Relaxed crystal structures

YCuW2O8 (P-1), relaxed in r2SCAN+rVV10:
{"group": "P-1", "cell": {"a": 4.972, "b": 6.016, "c": 5.972, "alpha": 109.71, "beta": 91.76, "gamma": 113.34}, "sites": [["Y", "1a", 0, 0, 0], ["Cu", "1f", 0.5, 0, 0.5], ["W", "2i", 0.2432, 0.4798, 0.6734], ["O", "2i", -0.0007, 0.2525, 0.786], ["O", "2i", 0.034, 0.6941, 0.6693], ["O", "2i", 0.4562, 0.2952, 0.5225], ["O", "2i", 0.4916, 0.2672, 0.0647]]}

YCuO3 (P63/mmc), relaxed in r2SCAN+rVV10:
{"group": "P6_3/mmc", "cell": {"a": 3.606, "c": 10.756}, "sites": [["Y", "2a", 0, 0, 0], ["Cu", "2c", "1/3", "2/3", 0.25], ["O", "4f", "1/3", "2/3", 0.0841], ["O", "2b", 0, 0, 0.25]]}

Cu3O4 (Pm-3n), relaxed in r2SCAN+rVV10:
{"group": "Pm-3n", "cell": {"a": 5.226}, "sites": [["Cu", "6c", 0.25, 0, 0.5], ["O", "8e", 0.25, 0.25, 0.25]]}

Y3CuO6 (P-1), relaxed in r2SCAN+rVV10:
{"group": "P-1", "cell": {"a": 3.571, "b": 5.382, "c": 6.794, "alpha": 88.87, "beta": 102.44, "gamma": 88.46}, "sites": [["Cu", "1a", 0, 0, 0], ["Y", "1b", 0, 0, 0.5], ["Y", "2i", 0.3902, 0.5316, 0.2297], ["O", "2i", 0.8735, 0.804, 0.197], ["O", "2i", 0.8499, 0.2895, 0.1132], ["O", "2i", 0.4801, 0.257, 0.4793]]}

Y3CuO6 (Cmmm), relaxed in r2SCAN+rVV10:
{"group": "Cmmm", "cell": {"a": 10.468, "b": 7.288, "c": 3.548}, "sites": [["Cu", "2a", 0, 0, 0], ["Y", "2b", 0.5, 0, 0], ["Y", "4f", 0.25, 0.25, 0.5], ["O", "8p", 0.1205, 0.183, 0], ["O", "4h", 0.3659, 0, 0.5]]}

Y4Cu2O9 (I-42m), no spin, relaxed in r2SCAN+rVV10:
{"group": "I-42m", "cell": {"a": 8.243, "c": 6.077}, "sites": [["Y", "8i", 0.1822, 0.1822, 0.1052], ["Cu", "4d", 0, 0.5, 0.25], ["O", "16j", 0.2913, 0.9299, 0.2219], ["O", "2a", 0, 0, 0]]}

Y2CuO5 (I4/m), no spin, relaxed in r2SCAN+rVV10:
{"group": "I4/m", "cell": {"a": 8.463, "c": 5.984}, "sites": [["Y", "8h", 0.2319, 0.1463, 0], ["Cu", "4d", 0, 0.5, 0.25], ["O", "16i", 0.3012, 0.9168, 0.2359], ["O", "4e", 0, 0, 0.1247]]}

Y3CuO6 (C2/m), relaxed in r2SCAN+rVV10:
{"group": "C2/m", "cell": {"a": 12.128, "b": 3.596, "c": 6.257, "beta": 96.79}, "sites": [["Cu", "2a", 0, 0, 0], ["Y", "2d", 0, 0.5, 0.5], ["Y", "4i", 0.2317, 0, 0.7445], ["O", "4i", 0.1561, 0, 0.079], ["O", "4i", 0.9698, 0, 0.2761], ["O", "4i", 0.3222, 0, 0.4473]]}

YCu3O6 (R-3m), no spin, relaxed in r2SCAN+rVV10:
{"group": "R-3m", "cell": {"a": 6.746, "c": 8.803}, "sites": [["Y", "3a", 0, 0, 0], ["Cu", "9e", 0.5, 0, 0], ["O", "18h", 0.2003, 0.7997, 0.9748]]}

YCu2O4 (I41/a), relaxed in r2SCAN+rVV10:
{"group": "I4_1/a", "origin": 2, "cell": {"a": 5.613, "c": 9.546}, "sites": [["Y", "4b", 0, 0.25, 0.625], ["Cu", "8c", 0, 0, 0], ["O", "16f", 0.1457, 0.959, 0.1769]]}

Y3CuO6 (P-1), relaxed in r2SCANh:
{"group": "P-1", "cell": {"a": 3.568, "b": 5.382, "c": 6.817, "alpha": 88.94, "beta": 102.27, "gamma": 88.52}, "sites": [["Cu", "1a", 0, 0, 0], ["Y", "1b", 0, 0, 0.5], ["Y", "2i", 0.3912, 0.532, 0.23], ["O", "2i", 0.8775, 0.8058, 0.1977], ["O", "2i", 0.8501, 0.2897, 0.1112], ["O", "2i", 0.48, 0.2573, 0.4785]]}
